Relaxed structures from a DFT study of Cu on Zn's site in Zn2SnO4 (P4122)

They can include metastable forms and reference structures, such as a clean host or a free molecule. Learned potentials proposed many of the starting structures, and made any amorphous part.

A periodic cell (CuO64Sn16Zn31, charge -1), relaxed in r2SCAN:
112
Lattice="6.133 6.133 -8.6148 6.133 -6.133 -8.6148 -6.133 6.133 -8.6148" pbc="T T T"
Zn 4.791 6.143 -23.716
O 6.082 4.558 -23.627
O 4.561 3.21 -21.617
O 4.565 6.076 -21.586
O 7.709 3.21 -21.452
Zn 6.133 4.77 -21.536
O 2.926 4.569 -19.474
Sn 7.572 3.074 -19.381
O 6.193 4.573 -19.433
O 2.931 1.584 -19.3
O 6.194 1.576 -19.333
O 9.055 1.586 -19.305
O 2.935 7.717 -19.299
Zn 4.564 4.572 -18.311
O 7.689 0.078 -17.284
O 7.703 2.932 -17.314
O 1.638 2.981 -17.32
O 1.571 6.207 -17.278
O 1.577 9.059 -17.312
O 10.633 0.005 -17.156
O 4.571 0.08 -17.17
Sn 3.04 1.444 -17.223
Zn 6.132 1.39 -17.228
Sn 9.222 1.438 -17.231
O 4.565 6.194 -17.176
Zn 0 7.514 -17.228
Sn 3.072 7.578 -17.228
O 4.566 2.933 -17.14
Zn 1.56 4.582 -16.152
O 9.336 1.586 -15.154
O 3.204 7.718 -15.159
Zn 4.754 0.012 -15.077
O -0.061 1.57 -15.051
O 3.211 1.587 -15.147
O 6.072 1.577 -15.121
Sn -1.413 3.061 -15.087
Sn 4.695 3.075 -15.073
Zn -1.385 6.137 -15.074
Zn 4.753 6.14 -15.074
O -0.066 7.705 -15.127
Sn -1.44 9.211 -15.07
O 3.211 -1.572 -14.984
O 6.074 -1.556 -15.024
O 9.333 -1.579 -14.988
O -0.056 4.587 -15.019
O 3.208 4.568 -14.988
O 6.075 4.574 -15.021
Zn 1.561 1.571 -13.986
Zn 7.698 1.567 -14.004
Zn 1.553 7.697 -14.001
O 4.553 -2.916 -13.014
O 4.566 -0.052 -12.972
O -1.578 3.225 -13.003
O 4.557 3.21 -13.002
O -1.567 6.085 -12.971
O 4.559 6.079 -12.981
Sn 3.066 -1.431 -12.916
Zn 6.137 -1.368 -12.92
Sn 9.201 -1.428 -12.926
O 1.575 -0.054 -12.857
O 7.701 -0.047 -12.869
Sn -3.066 4.704 -12.914
Sn 3.067 4.703 -12.922
Zn -0.002 4.765 -12.922
Zn 6.134 4.77 -12.92
O 1.567 6.082 -12.867
O 7.712 -2.908 -12.836
O 1.58 3.218 -12.825
O 7.706 3.211 -12.837
Zn -1.55 1.571 -11.858
Zn 4.579 1.564 -11.839
Zn -1.565 7.699 -11.836
O -3.202 4.555 -10.851
O 2.922 4.561 -10.854
O 6.196 -4.561 -10.786
Sn 7.551 -3.068 -10.751
O 2.926 -1.565 -10.849
O 6.19 -1.545 -10.822
Zn 1.381 0.006 -10.764
Zn 7.519 0.005 -10.766
Sn 1.431 3.075 -10.761
Sn 7.572 3.076 -10.768
O 0.057 4.578 -10.817
O 6.185 4.558 -10.827
Zn 1.379 6.144 -10.762
O 0.061 1.571 -10.71
O 2.929 1.586 -10.68
O 6.198 1.572 -10.713
Zn 4.575 -1.553 -9.688
Zn -1.566 4.598 -9.685
Zn 4.569 4.575 -9.692
O 1.568 0.06 -8.662
O 1.574 2.934 -8.694
O -4.506 6.143 -8.679
Cu 6.131 -4.786 -8.617
O 4.562 0.072 -8.561
Zn 0 1.375 -8.613
Sn 3.061 1.443 -8.609
O 4.5 -3.159 -8.521
O -1.573 2.936 -8.533
O 4.556 2.923 -8.527
Zn 1.569 -1.562 -7.529
Zn -4.569 4.577 -7.532
Zn 1.565 4.595 -7.541
O -0.059 1.571 -6.515
O 3.199 1.583 -6.539
Sn -1.431 3.073 -6.465
O 3.21 -1.568 -6.367
Zn 1.551 1.572 -5.364
O 1.569 -0.057 -4.252
Zn -1.561 1.57 -3.235
Zn 1.346 0.01 -2.122

A periodic cell (CuO64Sn16Zn31, charge +1, atomic moments summing to 1.9 μB), relaxed in r2SCAN:
112
Lattice="6.133 6.133 -8.6148 6.133 -6.133 -8.6148 -6.133 6.133 -8.6148" pbc="T T T"
Zn 4.752 6.121 -23.685
O 6.068 4.57 -23.636
O 4.548 3.206 -21.619
O 4.566 6.082 -21.597
Zn 6.13 4.758 -21.535
O 7.706 3.206 -21.449
Zn 4.572 7.69 -20.446
O 2.922 4.549 -19.463
Sn 7.564 3.067 -19.381
O 6.192 4.568 -19.438
O 2.903 1.573 -19.29
O 6.189 1.564 -19.312
O 9.063 1.576 -19.296
O 2.922 7.71 -19.298
Zn 4.577 4.586 -18.308
O 1.478 0.119 -17.261
O 7.722 0.05 -17.278
O 1.499 2.881 -17.302
O 7.734 2.931 -17.31
O 1.568 6.187 -17.285
O 1.576 9.069 -17.319
O 4.542 0.05 -17.184
O 10.784 0.118 -17.202
Sn 3.067 1.437 -17.226
Zn 6.132 1.362 -17.23
Sn 9.197 1.436 -17.237
O 4.53 2.93 -17.152
O 4.561 6.194 -17.177
Sn 3.065 7.571 -17.226
Zn 1.56 4.589 -16.141
Zn 1.543 10.701 -16.148
O -0.044 1.56 -15.212
O 3.2 1.576 -15.167
O 9.36 1.574 -15.173
O 3.204 7.71 -15.159
Zn 4.751 -0.001 -15.073
O 6.075 1.565 -15.148
Sn -1.439 3.077 -15.063
Sn 4.7 3.067 -15.081
Zn -1.379 6.138 -15.076
Zn 4.753 6.139 -15.078
O -0.06 7.698 -15.133
Sn -1.433 9.197 -15.074
O 3.196 -1.573 -14.998
O 6.067 -1.563 -15.02
O 9.344 -1.566 -14.999
O -0.06 4.562 -15.024
O 3.203 4.552 -14.994
O 6.071 4.569 -15.024
Zn 1.572 1.558 -14.001
Zn 7.692 1.56 -14.006
Zn 1.559 7.694 -14.003
O 4.557 -2.929 -13.004
O 4.56 -0.057 -12.977
O -1.572 3.198 -13.009
O 4.557 3.205 -13.013
O -1.572 6.076 -12.974
O 4.569 6.077 -12.97
Sn 3.062 -1.435 -12.926
Zn 6.129 -1.365 -12.925
Sn 9.199 -1.433 -12.925
O 1.562 -0.055 -12.878
O 7.703 -0.058 -12.873
Sn 3.069 4.698 -12.923
Zn 0.002 4.768 -12.922
Zn 6.133 4.757 -12.927
O 1.571 6.076 -12.87
O 7.703 -2.934 -12.838
O 1.574 3.204 -12.844
O 7.716 3.207 -12.843
Zn 4.573 1.559 -11.843
Zn -1.56 7.692 -11.84
Zn 4.558 7.691 -11.847
O 2.928 -1.58 -10.854
O 2.934 4.56 -10.85
Sn 7.569 -3.058 -10.783
O 6.191 -1.572 -10.823
Zn 1.377 0.005 -10.77
Zn 7.51 0.004 -10.771
Sn 1.435 3.066 -10.769
Sn 7.565 3.064 -10.774
O -3.214 4.568 -10.849
O 0.063 4.57 -10.827
O 6.195 4.57 -10.826
Zn 1.38 6.131 -10.775
O 0.059 1.568 -10.715
O 2.926 1.577 -10.689
O 6.191 1.565 -10.713
O 6.174 -4.574 -10.636
Zn 4.572 -1.544 -9.707
Zn -1.554 4.558 -9.701
Zn 4.587 4.567 -9.701
O 1.569 0.062 -8.671
O 1.577 2.926 -8.701
Cu 6.131 -4.665 -8.617
O 4.562 0.054 -8.562
Zn -0.002 1.374 -8.616
Sn 3.066 1.438 -8.621
Zn 6.132 1.372 -8.615
O 4.631 -3.251 -8.545
O -1.579 2.926 -8.532
O 4.555 2.936 -8.529
Zn 1.554 -1.546 -7.54
Zn 1.551 4.557 -7.532
O 3.209 1.577 -6.55
O -0.061 1.569 -6.517
Sn -1.439 3.066 -6.465
O 3.208 -1.583 -6.385
Zn 1.559 1.558 -5.401
Sn 3.066 -1.434 -4.309
O 1.565 -0.051 -4.251
Zn 1.378 -0.013 -2.164

A periodic cell (CuO64Sn16Zn31, charge -3), relaxed in r2SCAN:
112
Lattice="6.133 6.133 -8.6148 6.133 -6.133 -8.6148 -6.133 6.133 -8.6148" pbc="T T T"
Zn 4.789 6.14 -23.735
O 4.555 3.209 -21.624
O 4.565 6.074 -21.606
O 7.707 3.211 -21.466
Zn 6.13 4.768 -21.544
O 2.92 4.567 -19.474
Sn 7.555 3.07 -19.394
O 6.18 4.574 -19.449
O 2.924 1.583 -19.308
O 6.183 1.568 -19.349
O 9.049 1.58 -19.322
O 2.937 7.708 -19.316
Zn 4.559 4.56 -18.315
O 7.684 0.076 -17.3
O 7.688 2.922 -17.327
O 1.658 2.993 -17.322
O 1.566 6.201 -17.293
O 1.573 9.044 -17.324
O 10.601 -0.028 -17.159
O 4.583 0.074 -17.175
Sn 3.043 1.433 -17.229
Zn 6.132 1.391 -17.236
Sn 9.224 1.437 -17.245
O 4.569 6.185 -17.182
Sn 3.074 7.568 -17.241
O 4.573 2.924 -17.148
Zn 1.567 4.584 -16.159
Zn 1.567 10.688 -16.155
O 3.214 1.58 -15.154
O 9.339 1.579 -15.165
O 3.207 7.711 -15.167
Zn 4.76 0.007 -15.088
O -0.062 1.567 -15.052
O 6.08 1.568 -15.127
Sn -1.411 3.061 -15.112
Sn 4.708 3.07 -15.08
Zn -1.384 6.131 -15.084
Zn 4.759 6.132 -15.085
O -0.06 7.695 -15.136
Sn -1.435 9.199 -15.082
O 3.213 -1.575 -14.998
O 6.082 -1.559 -15.027
O 9.328 -1.591 -14.992
O -0.05 4.585 -15.027
O 3.214 4.568 -14.998
O 6.085 4.573 -15.025
O -0.049 10.689 -15.019
Zn 1.566 1.568 -14.003
Zn 7.706 1.566 -14.014
Zn 1.557 7.696 -14.008
O 4.555 -2.917 -13.02
O 4.568 -0.05 -12.985
O -1.572 3.222 -13.022
O 4.557 3.209 -13.008
O -1.566 6.087 -12.984
O 4.561 6.079 -12.993
Sn 3.066 -1.427 -12.931
Zn 6.136 -1.369 -12.925
Sn 9.194 -1.427 -12.926
O 1.568 -0.052 -12.868
O 7.697 -0.046 -12.876
O 7.707 3.21 -12.852
Sn 3.063 4.702 -12.928
Zn -0.006 4.762 -12.93
Zn 6.133 4.768 -12.926
O 1.563 6.081 -12.875
O 7.702 -2.913 -12.843
O 1.574 3.214 -12.844
Zn -1.553 1.571 -11.882
Zn 4.576 1.563 -11.848
Zn -1.577 7.698 -11.845
O 2.918 -1.565 -10.862
O -3.197 4.543 -10.867
O 2.918 4.56 -10.86
O 6.189 -4.566 -10.809
Sn 7.537 -3.075 -10.751
O 6.182 -1.549 -10.833
Zn 1.373 0 -10.776
Zn 7.516 -0.003 -10.776
Sn 1.425 3.072 -10.775
Sn 7.568 3.067 -10.781
O 0.049 4.573 -10.831
O 6.18 4.557 -10.838
Zn 1.369 6.139 -10.772
O 0.052 1.565 -10.72
O 2.924 1.58 -10.693
O 6.194 1.562 -10.722
Zn 4.567 -1.551 -9.701
Zn -1.57 4.595 -9.691
Zn 4.565 4.559 -9.704
O 1.564 0.051 -8.677
O 1.569 2.933 -8.703
O -4.466 6.1 -8.703
Cu 6.136 -4.868 -8.619
O 4.566 0.068 -8.568
Zn 0 1.37 -8.62
Sn 3.06 1.436 -8.619
Zn 6.132 1.379 -8.62
O 4.468 -3.136 -8.537
O -1.57 2.93 -8.544
O 4.559 2.914 -8.538
Zn 1.57 4.599 -7.552
Zn 1.577 -1.577 -7.545
O -0.055 1.565 -6.524
O 3.196 1.576 -6.546
Sn -1.427 3.071 -6.474
O 3.211 -1.563 -6.382
Zn 1.553 1.568 -5.371
Sn 3.069 -1.427 -4.317
O 1.565 -0.058 -4.255
Zn -1.57 1.57 -3.247
Zn 1.338 0.009 -2.124

A periodic cell (CuO64Sn16Zn31, atomic moments summing to 1 μB), relaxed in r2SCAN:
112
Lattice="6.133 6.133 -8.6148 6.133 -6.133 -8.6148 -6.133 6.133 -8.6148" pbc="T T T"
Zn 4.76 6.146 -23.703
O 6.076 4.58 -23.637
O 4.551 3.214 -21.615
O 4.566 6.091 -21.596
O 7.705 3.217 -21.461
Sn 3.067 4.71 -21.533
Zn 6.131 4.777 -21.54
O 2.918 4.553 -19.457
Sn 7.551 3.081 -19.389
O 6.183 4.584 -19.443
O 2.923 1.588 -19.291
O 6.19 1.571 -19.332
O 9.052 1.598 -19.303
O 2.929 7.702 -19.296
Zn 4.573 4.575 -18.307
O 7.731 0.068 -17.283
O 1.523 2.874 -17.288
O 7.674 2.936 -17.315
O 1.569 6.175 -17.278
O 1.574 9.039 -17.306
O 4.607 0.056 -17.17
O 10.759 0.133 -17.198
Cu 0.012 1.443 -17.229
Sn 3.072 1.397 -17.223
Zn 6.146 1.381 -17.228
Sn 9.207 1.472 -17.236
O 4.574 6.187 -17.172
Zn 0.007 7.513 -17.222
Sn 3.07 7.554 -17.224
O 4.53 2.929 -17.147
Zn 1.55 4.565 -16.142
Zn 1.568 10.692 -16.142
O -0.054 1.582 -15.198
O 3.212 1.573 -15.156
O 9.349 1.582 -15.16
O 3.212 7.708 -15.153
Zn 4.773 0 -15.07
O 6.079 1.571 -15.127
Sn -1.444 3.093 -15.093
Sn 4.701 3.068 -15.078
Zn -1.388 6.149 -15.069
Zn 4.761 6.135 -15.071
O -0.06 7.707 -15.126
Sn -1.428 9.21 -15.074
O 3.219 -1.583 -14.986
O 6.083 -1.567 -15.013
O 9.347 -1.561 -14.992
O -0.064 4.583 -15.019
O 3.203 4.554 -14.992
O 6.073 4.571 -15.018
Zn 1.555 1.568 -14.024
Zn 7.699 1.561 -14.003
Zn 1.56 7.696 -14
O 4.559 -2.927 -12.991
O 4.569 -0.052 -12.97
O -1.572 3.21 -13.016
O 4.556 3.21 -13.004
O -1.569 6.086 -12.969
O 4.571 6.083 -12.966
Sn 3.064 -1.422 -12.926
Zn 6.132 -1.373 -12.914
O 7.699 -0.054 -12.865
O 1.563 -0.04 -12.883
Sn -3.068 4.711 -12.91
Sn 3.068 4.708 -12.922
Zn -0.002 4.769 -12.921
Zn 6.136 4.759 -12.917
O 1.569 6.083 -12.867
O 7.706 -2.929 -12.83
O 1.575 3.21 -12.846
O 7.712 3.206 -12.838
Zn -1.559 1.569 -11.842
Zn 4.576 1.566 -11.84
Zn -1.565 7.698 -11.835
Zn 4.572 7.693 -11.825
O 2.908 -1.555 -10.86
Sn 7.562 -3.071 -10.759
O 6.19 -1.568 -10.815
Zn 1.377 0.013 -10.772
Zn 7.507 -0.002 -10.762
Sn 1.432 3.076 -10.77
Sn 7.569 3.059 -10.765
O -3.191 4.532 -10.85
O 0.063 4.578 -10.823
O 2.932 4.567 -10.849
O 6.193 4.559 -10.822
Zn 1.382 6.143 -10.765
O 0.059 1.575 -10.715
O 2.926 1.591 -10.685
O 6.193 1.562 -10.711
O 6.174 -4.575 -10.647
Zn 4.557 -1.512 -9.707
Zn -1.553 4.574 -9.686
Zn 4.586 4.61 -9.688
O 1.571 0.07 -8.668
O 1.571 2.942 -8.696
O -4.486 6.115 -8.685
O 4.567 0.089 -8.559
Zn 0.001 1.38 -8.615
Sn 3.065 1.455 -8.613
O 4.445 -3.096 -8.522
O -1.575 2.923 -8.526
O 4.55 2.959 -8.53
Zn 1.558 -1.546 -7.536
Zn 1.562 4.589 -7.532
O -0.053 1.563 -6.51
O 3.205 1.594 -6.541
Sn -1.424 3.063 -6.452
O 3.191 -1.55 -6.36
Zn 1.561 1.553 -5.378
O 1.561 -0.046 -4.222
Zn 1.371 -0.016 -2.11

A periodic cell (CuO64Sn16Zn31, charge -1), relaxed in r2SCAN:
112
Lattice="6.133 6.133 -8.6148 6.133 -6.133 -8.6148 -6.133 6.133 -8.6148" pbc="T T T"
Zn 4.766 6.143 -23.693
O 4.55 3.199 -21.623
O 4.561 6.07 -21.59
O 7.712 3.189 -21.451
Sn 3.068 4.695 -21.537
Zn 6.139 4.766 -21.538
O 2.926 4.557 -19.47
Sn 7.566 3.066 -19.386
O 6.188 4.56 -19.429
O 2.929 1.576 -19.295
O 6.192 1.564 -19.33
O 9.057 1.573 -19.298
O 2.936 7.71 -19.303
Zn 4.575 4.572 -18.307
O 7.699 0.06 -17.281
O 1.582 2.934 -17.321
O 7.704 2.925 -17.316
O 1.571 6.189 -17.28
O 1.578 9.061 -17.314
O 4.569 0.054 -17.191
O 10.688 0.052 -17.187
Zn 0.002 1.369 -17.226
Sn 3.067 1.437 -17.213
Zn 6.13 1.373 -17.229
Sn 9.199 1.437 -17.229
O 4.57 2.936 -17.16
O 4.565 6.193 -17.177
Sn 3.067 7.569 -17.231
Zn 7.688 4.565 -16.152
Zn 1.563 4.56 -16.137
O -0.1 1.561 -15.192
O 3.257 1.569 -15.18
O 9.321 1.58 -15.164
O 3.207 7.71 -15.163
Zn 4.739 0.02 -15.074
O 6.092 1.569 -15.132
Sn -1.425 3.06 -15.084
Sn 4.693 3.057 -15.078
Zn -1.379 6.13 -15.076
Zn 4.749 6.127 -15.075
O -0.062 7.698 -15.134
Sn -1.434 9.199 -15.076
O 3.208 -1.583 -14.991
O 6.069 -1.559 -15.023
O 9.337 -1.579 -14.991
O -0.065 4.578 -15.028
O 3.214 4.569 -14.993
O 6.071 4.564 -15.021
O -0.062 10.695 -15.023
Zn 7.694 1.557 -14.002
Zn 1.558 7.693 -14.002
Cu 1.51 1.537 -13.949
O 4.558 -2.928 -13.005
O 4.576 -0.066 -12.968
O -1.581 3.207 -13.011
O 4.569 3.218 -13.002
O -1.566 6.072 -12.974
O 4.564 6.076 -12.972
Sn 3.062 -1.431 -12.916
Zn 6.133 -1.373 -12.923
O 7.704 -0.061 -12.867
Sn -3.062 4.692 -12.926
Sn 3.059 4.697 -12.918
Zn 0.013 4.75 -12.924
Zn 6.13 4.756 -12.922
O 1.571 6.094 -12.866
O 7.71 -2.93 -12.837
O 1.564 -0.104 -12.812
O 7.711 3.205 -12.837
O 1.567 3.264 -12.809
Zn -1.531 1.563 -11.859
Zn 4.554 1.563 -11.86
Zn -1.558 7.687 -11.839
Zn 4.569 7.691 -11.839
O -3.205 4.55 -10.857
Sn 7.569 -3.069 -10.765
O 2.938 -1.596 -10.841
O 6.198 -1.566 -10.823
Zn 1.378 0 -10.772
Zn 7.512 0.001 -10.768
Sn 1.435 3.072 -10.775
Sn 7.567 3.061 -10.769
O 0.056 4.575 -10.808
O 2.936 4.571 -10.836
O 6.198 4.566 -10.822
Zn 1.378 6.134 -10.769
O 6.194 -4.569 -10.716
O 0.058 1.57 -10.695
O 2.931 1.584 -10.676
O 6.188 1.564 -10.719
Zn 4.575 -1.56 -9.695
Zn -1.56 4.575 -9.694
Zn 4.576 4.574 -9.696
O 1.57 0.057 -8.664
O 1.578 2.93 -8.697
O -4.559 6.184 -8.686
O 4.564 0.062 -8.563
Zn 0.001 1.374 -8.614
Sn 3.065 1.438 -8.616
Zn 6.134 1.371 -8.616
O 4.535 -3.194 -8.544
O -1.578 2.928 -8.528
O 4.559 2.925 -8.529
Zn -4.57 4.591 -7.53
Zn 1.556 4.58 -7.538
O -0.062 1.565 -6.514
O 3.204 1.577 -6.545
Sn -1.436 3.069 -6.459
O 3.206 -1.578 -6.38
Zn 1.558 1.557 -5.386
O 1.571 -0.062 -4.257
Zn 1.385 -0.001 -2.154

A periodic cell (CuO64Sn16Zn31, charge +1, atomic moments summing to 1.9 μB), relaxed in r2SCAN:
112
Lattice="6.133 6.133 -8.6148 6.133 -6.133 -8.6148 -6.133 6.133 -8.6148" pbc="T T T"
Zn 4.73 6.111 -23.69
O 6.074 4.569 -23.628
O 4.557 3.204 -21.621
O 4.573 6.069 -21.593
O 7.708 3.215 -21.451
Zn 6.121 4.727 -21.536
Zn 4.57 7.687 -20.456
O 2.931 4.552 -19.464
Sn 7.567 3.06 -19.378
O 6.204 4.577 -19.443
O 2.923 1.578 -19.296
O 6.188 1.57 -19.32
O 9.069 1.587 -19.296
O 2.926 7.708 -19.301
Zn 4.576 4.575 -18.305
O 1.558 0.061 -17.271
O 7.704 0.063 -17.279
O 1.567 2.915 -17.299
O 7.716 2.931 -17.309
O 1.569 6.191 -17.287
O 1.577 9.057 -17.317
O 4.555 0.06 -17.162
O 10.705 0.063 -17.163
Sn 3.056 1.429 -17.237
Zn 6.129 1.371 -17.23
Sn 9.2 1.439 -17.229
O 4.57 6.191 -17.181
Sn 3.068 7.569 -17.232
O 4.537 2.918 -17.125
Zn 1.56 4.583 -16.153
Zn 1.553 10.697 -16.155
O 9.365 1.569 -15.151
O 3.21 7.711 -15.163
Zn 4.744 -0.008 -15.071
O -0.022 1.542 -15.087
O 3.168 1.548 -15.114
O 6.056 1.561 -15.126
Sn -1.438 3.083 -15.069
Sn 4.704 3.08 -15.066
Zn -1.381 6.14 -15.078
Zn 4.762 6.138 -15.081
O -0.059 7.7 -15.133
Sn -1.435 9.196 -15.077
O 3.204 -1.58 -14.992
O 6.067 -1.559 -15.023
O 9.341 -1.573 -14.992
O -0.057 4.566 -15.019
O 3.206 4.553 -14.993
O 6.078 4.571 -15.021
Cu 1.539 1.558 -13.982
Zn 7.689 1.556 -14
Zn 1.561 7.694 -14.008
O 4.565 -2.935 -13.012
O 4.558 -0.066 -12.974
O -1.572 3.204 -13.007
O 4.548 3.209 -13.005
O -1.57 6.076 -12.977
O 4.575 6.083 -12.982
Sn 3.083 -1.465 -12.928
Zn 6.137 -1.379 -12.921
Sn 9.198 -1.441 -12.919
O 7.703 -0.059 -12.871
O 1.568 -0.046 -12.913
O 1.57 3.227 -12.863
Sn 3.074 4.723 -12.927
Zn -0.003 4.776 -12.923
Zn 6.137 4.763 -12.921
O 1.569 6.086 -12.865
O 7.708 -2.924 -12.838
O 7.71 3.203 -12.843
Zn 4.58 1.558 -11.844
Zn -1.563 7.689 -11.842
O 2.916 -1.558 -10.862
O -3.206 4.558 -10.851
O 2.924 4.553 -10.862
Sn 7.568 -3.066 -10.768
O 6.191 -1.569 -10.822
Zn 1.396 -0.003 -10.758
Zn 7.511 0 -10.768
Sn 1.431 3.068 -10.766
Sn 7.566 3.067 -10.771
O 0.06 4.568 -10.828
O 6.191 4.568 -10.824
Zn 1.378 6.137 -10.766
O 6.197 -4.57 -10.707
O 0.073 1.552 -10.731
O 2.917 1.568 -10.699
O 6.193 1.564 -10.715
Zn 4.578 -1.554 -9.691
Zn -1.56 4.574 -9.695
Zn 4.576 4.574 -9.697
O 1.567 0.061 -8.679
O 1.576 2.929 -8.703
Zn 6.13 -4.756 -8.628
O 4.558 0.06 -8.564
Zn -0.001 1.381 -8.618
Sn 3.066 1.443 -8.618
Zn 6.133 1.372 -8.616
O 4.578 -3.216 -8.515
O -1.572 2.927 -8.538
O 4.555 2.931 -8.533
Zn 1.561 -1.55 -7.535
Zn 1.555 4.574 -7.536
O 3.204 1.581 -6.551
O -0.05 1.568 -6.523
Sn -1.427 3.06 -6.47
O 3.205 -1.575 -6.374
Zn 1.561 1.558 -5.386
Sn 3.063 -1.433 -4.302
O 1.57 -0.055 -4.253
Zn -1.55 1.557 -3.229
Zn 1.384 -0.006 -2.156

A periodic cell (CuO64Sn16Zn31, charge +3), relaxed in r2SCAN:
112
Lattice="6.133 6.133 -8.6148 6.133 -6.133 -8.6148 -6.133 6.133 -8.6148" pbc="T T T"
O 6.031 4.589 -23.637
O 4.54 3.198 -21.627
O 4.556 6.069 -21.644
O 7.689 3.259 -21.467
Zn 6.046 4.653 -21.514
Zn 4.567 7.673 -20.477
O 2.92 4.556 -19.461
Sn 7.576 3.09 -19.393
O 6.192 4.592 -19.449
O 2.919 1.582 -19.344
O 6.203 1.592 -19.337
O 9.085 1.611 -19.321
O 2.922 7.705 -19.295
Zn 4.566 4.593 -18.304
O 1.525 0.103 -17.284
O 7.72 0.063 -17.294
Sn 3.079 1.425 -17.308
Zn 6.143 1.366 -17.261
Sn 9.205 1.426 -17.267
O 1.517 2.866 -17.319
O 7.759 2.949 -17.323
O 1.552 6.192 -17.277
O 1.565 9.062 -17.307
O 4.577 0.062 -17.209
O 4.559 2.942 -17.157
Sn 3.052 7.574 -17.223
O 10.739 0.079 -17.138
O 4.537 6.172 -17.116
Zn 1.469 4.568 -16.253
Zn 7.644 4.608 -16.193
Zn 1.519 10.738 -16.166
O 3.34 1.5 -15.243
O 9.421 1.543 -15.164
O 6.152 1.563 -15.157
O 3.221 7.694 -15.151
Zn 10.748 -0.105 -15.099
Zn 4.786 -0.005 -15.116
Sn 4.805 3.058 -15.104
Zn -1.39 6.172 -15.07
Zn 4.849 6.238 -15.074
O -0.056 7.694 -15.127
Sn -1.443 9.182 -15.086
O 3.174 -1.564 -15.016
O 6.059 -1.536 -15.028
O -0.094 4.474 -15.042
O 6.041 4.625 -15.033
O 2.896 4.06 -14.865
Cu 2.116 2.352 -14.193
O 1.141 0.83 -14.004
Zn 7.709 1.557 -13.951
Zn 1.565 7.716 -14.013
O -1.613 3.185 -13.065
O 4.57 6.089 -13.055
O 4.549 -2.906 -13.029
Sn 3.078 -1.447 -12.966
O 4.523 -0.033 -13.001
O 4.542 3.211 -13.022
O -1.562 6.062 -12.994
O 7.698 -2.909 -12.855
Zn 6.122 -1.354 -12.928
Sn 9.176 -1.44 -12.92
O 7.694 -0.056 -12.865
O 1.453 -0.018 -12.904
Zn -0.013 4.782 -12.915
Zn 6.138 4.756 -12.912
O 1.576 6.104 -12.874
O 7.703 3.218 -12.839
O 1.483 3.327 -12.783
Sn 3.089 4.761 -12.847
Zn -1.548 7.686 -11.857
Zn 4.569 1.565 -11.83
O 2.887 -1.496 -10.899
O 6.186 -4.567 -10.81
Sn 7.558 -3.061 -10.805
O 6.18 -1.564 -10.831
Zn 7.506 0.009 -10.77
Sn 7.557 3.062 -10.757
O -3.219 4.563 -10.846
O 0.049 4.584 -10.818
O 2.933 4.566 -10.817
O 6.185 4.575 -10.831
Zn 1.347 6.146 -10.775
Zn 1.332 0.019 -10.677
O 0.031 1.576 -10.708
O 2.888 1.579 -10.698
O 6.181 1.564 -10.709
Sn 1.407 3.079 -10.722
Zn 4.566 -1.514 -9.736
Zn 4.597 4.547 -9.677
Zn -1.571 4.56 -9.699
Zn 6.097 -4.77 -8.824
O 1.573 2.935 -8.684
O 1.536 0.094 -8.65
Zn -0.029 1.417 -8.615
Sn 3.059 1.444 -8.613
Zn 6.119 1.384 -8.619
O 4.621 -3.245 -8.514
O 4.544 0.043 -8.548
O -1.587 2.927 -8.539
O 4.551 2.92 -8.533
Zn 1.535 4.572 -7.542
Sn 4.513 -2.951 -6.499
O -0.032 1.639 -6.526
O 3.209 1.573 -6.545
Sn -1.448 3.097 -6.483
O 3.111 -1.513 -6.377
O 3.177 4.538 -6.383
Zn 1.571 1.58 -5.387
Sn 3.043 -1.408 -4.279
O 1.55 -0.046 -4.267
Zn -1.567 1.588 -3.296
Zn 1.384 -0.006 -2.182
